Relaxed structures: In0.8125Ga0.1875As0.5625P0.4375/In0.5Al0.5As0.5P0.5 on InP(001)

Each layer is strained to the substrate's lattice, and an alloy is one quasirandom cell.

A superlattice of the two layers (Al12As26Ga5In31P22), relaxed in r2SCAN:
96
Lattice="8.3226 0 0 0 8.3226 0 0 0 34.7267" pbc="T T T"
In 8.264 0.015 0.723
In 4.209 0.057 0.717
In 0.006 4.153 0.737
Ga 4.162 4.116 0.784
P 2.175 4.116 2.098
As 2.086 0.047 2.214
As 6.161 4.226 2.245
As 6.223 8.248 2.37
In 2.118 6.162 3.618
In 2.115 2.169 3.742
Ga 6.203 6.194 3.721
In 6.222 2.119 3.813
As 8.254 6.214 5.091
P 0.028 2.103 5.195
As 4.226 6.13 5.195
P 4.145 2.198 5.287
In 0.037 0.021 6.648
In 4.132 0.025 6.629
Ga 4.17 4.131 6.672
In 8.315 4.138 6.69
P 6.128 4.14 8.047
P 2.195 4.155 8.032
P 2.103 0.016 8.147
As 6.226 0.02 8.175
In 2.129 6.21 9.542
In 2.16 2.124 9.606
In 6.191 6.154 9.6
In 6.159 2.171 9.662
As 0.008 2.11 11.106
As 0.017 6.205 11.072
P 4.149 2.195 11.23
As 4.137 6.14 11.207
In 4.167 0.037 12.619
Ga 4.116 4.131 12.638
In 8.303 8.304 12.623
In 0.041 4.171 12.694
P 2.206 4.146 14.057
As 6.12 4.232 14.095
As 2.077 0.014 14.171
As 6.232 8.236 14.22
In 2.131 6.161 15.612
Ga 6.191 6.193 15.592
In 6.204 2.114 15.651
In 2.127 2.162 15.654
As 8.207 6.106 17.01
P 8.319 2.207 17.059
P 4.17 2.085 17.194
As 4.279 6.227 17.151
In 8.286 0.037 18.41
Al 4.199 0.044 18.453
Al 4.24 4.104 18.473
Al 8.238 4.102 18.454
As 2.071 4.163 19.698
P 6.245 4.041 19.814
As 2.179 8.32 19.823
As 6.142 0.109 19.938
In 2.115 2.126 21.342
Al 6.22 2.166 21.31
In 2.079 6.198 21.333
In 6.239 6.157 21.279
P 8.204 2.101 22.633
P 4.292 2.216 22.744
P 8.303 6.228 22.755
As 4.177 6.124 22.891
In 8.237 0.038 24.143
In 4.241 0.092 24.196
Al 4.2 4.073 24.242
In 8.284 4.125 24.191
P 2.176 4.029 25.528
As 2.06 0.117 25.642
P 6.143 4.144 25.645
P 6.257 0.014 25.754
Al 6.213 6.212 26.925
Al 6.261 2.112 26.958
Al 2.058 2.163 26.991
In 2.121 6.158 26.972
P 8.304 2.21 28.223
As 4.176 2.094 28.33
As 8.201 6.125 28.348
As 4.296 6.231 28.463
Al 4.201 0.044 29.731
In 8.28 0.088 29.68
Al 8.235 4.073 29.707
Al 4.246 4.115 29.765
As 2.062 4.131 30.959
As 2.173 0.028 31.087
P 6.257 4.019 31.097
As 6.142 0.134 31.224
In 6.261 6.16 32.526
In 2.107 2.128 32.644
Al 6.222 2.171 32.627
In 2.06 6.2 32.551
P 8.207 2.096 33.954
P 8.315 6.238 34.008
P 4.281 2.22 34.051
As 4.167 6.12 34.092
